Relaxed structures from a DFT study of the recoil ejection of HCl from the surface of α-cristobalite SiO2(101) with 4.9 single silanols per nm², then modified (added HCl: 3.7 per nm²)

They can include metastable forms, forms that only their symmetry keeps from distorting, and reference structures, such as a clean host or a free molecule. Many lattices were held, and may come from another functional. Learned potentials proposed many of the starting structures, and made any amorphous part.

A slab (6 Cl, 22 H, 64 O and 32 Si atoms), relaxed in r2SCAN with the first 40 atoms held:
124
Lattice="12.8567 0 0 -2.0524 12.6918 0 0 0 24.4" pbc="T T F"
H 7.08 2.814 2
H 3.353 5.987 2
H -0.375 9.16 2
H 8.755 12.333 2
H 1.73 0.184 2.474
H 10.859 3.357 2.474
H 7.132 6.53 2.474
H 3.405 9.703 2.474
O 5.86 1.102 3.332
O 2.133 4.275 3.332
O 11.262 7.448 3.332
O 7.535 10.621 3.332
Si 6.589 2.542 3.355
Si 2.862 5.715 3.355
Si -0.866 8.888 3.355
Si 8.264 12.061 3.355
Si 2.254 0.295 3.843
O 9.267 0.518 3.773
Si 11.383 3.467 3.843
O 5.539 3.691 3.773
Si 7.656 6.64 3.843
O 1.812 6.864 3.773
Si 3.929 9.813 3.843
O 10.941 10.037 3.773
O 0 2.816 3.898
O 9.129 5.989 3.898
O 5.402 9.162 3.898
O 1.675 12.335 3.898
Si 5.232 0.017 4.345
O 2.383 1.84 4.29
Si 1.505 3.19 4.345
O 11.512 5.013 4.29
Si 10.634 6.363 4.345
O 7.785 8.186 4.29
Si 6.907 9.536 4.345
O 4.058 11.358 4.29
O 7.806 2.577 4.414
O 4.078 5.75 4.414
O 0.351 8.923 4.414
O 9.481 12.096 4.414
Si 9.103 1.719 4.843
Si 1.651 8.069 4.833
Si 10.78 11.235 4.845
O 10.408 2.673 4.865
Si 5.377 4.889 4.851
O 6.677 5.85 4.865
O 2.953 9.022 4.864
O -0.778 12.197 4.865
O 5.264 0.65 5.843
O 1.498 3.775 5.851
O 10.658 6.965 5.87
O 6.889 10.117 5.852
O 8.911 1.118 6.326
O 5.21 4.281 6.34
O 1.463 7.467 6.312
O 10.617 10.602 6.321
Si 4.812 0.388 7.374
Si 1.072 3.55 7.387
O 9.458 5.268 7.4
Si 10.204 6.696 7.407
Si 6.491 9.886 7.394
O 2.033 11.643 7.389
O 0.343 2.13 7.58
O 5.789 8.453 7.607
O 11.072 0.579 7.748
O 3.62 6.934 7.743
Si 9.608 1.259 7.779
O 7.362 3.754 7.806
Si 5.887 4.408 7.807
Si 2.167 7.636 7.752
O -0.055 10.111 7.764
Si -1.537 10.752 7.771
O 3.767 1.503 7.888
O 0.059 4.71 7.853
O 9.174 7.821 7.946
O 5.453 11.022 7.869
O 9.778 2.81 8.194
O 6.006 5.953 8.246
O 2.368 9.188 8.151
O -1.424 12.308 8.167
O 2.366 3.642 8.339
Si 8.845 4.114 8.335
O 7.81 10.002 8.311
Si 1.42 10.48 8.306
O 6.066 0.418 8.392
Si 12.531 0.897 8.362
Si 5.067 7.251 8.389
O 11.43 6.697 8.468
O 8.662 0.523 8.847
O 1.182 6.955 8.812
O 10.424 9.966 8.849
Si 3.612 2.773 8.878
O 4.971 3.628 8.874
Si -0.063 5.945 8.886
Si 9.049 9.135 8.881
Si 5.307 12.275 8.874
O 12.402 1.256 9.954
O 4.88 7.656 9.963
Cl 1.352 11.054 10.242
Cl 8.803 4.716 10.261
O 3.239 2.352 10.409
O -0.024 5.402 10.437
O 5.155 11.685 10.392
H 11.946 0.551 10.525
H 4.26 7.073 10.517
O 8.716 8.798 10.452
H 0.261 2.26 10.695
H 5.61 8.665 10.671
H 5.848 10.335 10.827
H 1.799 2.857 10.927
H 0.5 3.911 10.879
H 0.71 5.826 10.939
H 7.152 9.27 10.886
H 3.896 2.573 11.117
O 6.187 9.42 11.111
H 9.131 9.453 11.05
H 5.395 12.308 11.127
O 0.826 3.003 11.166
Cl 2.999 5.876 11.407
Cl 8.966 11.795 11.435
H 9.568 0.106 12.075
H 4.21 4.611 12.126
Cl 8.455 0.8 12.479
Cl 5.033 3.594 12.521
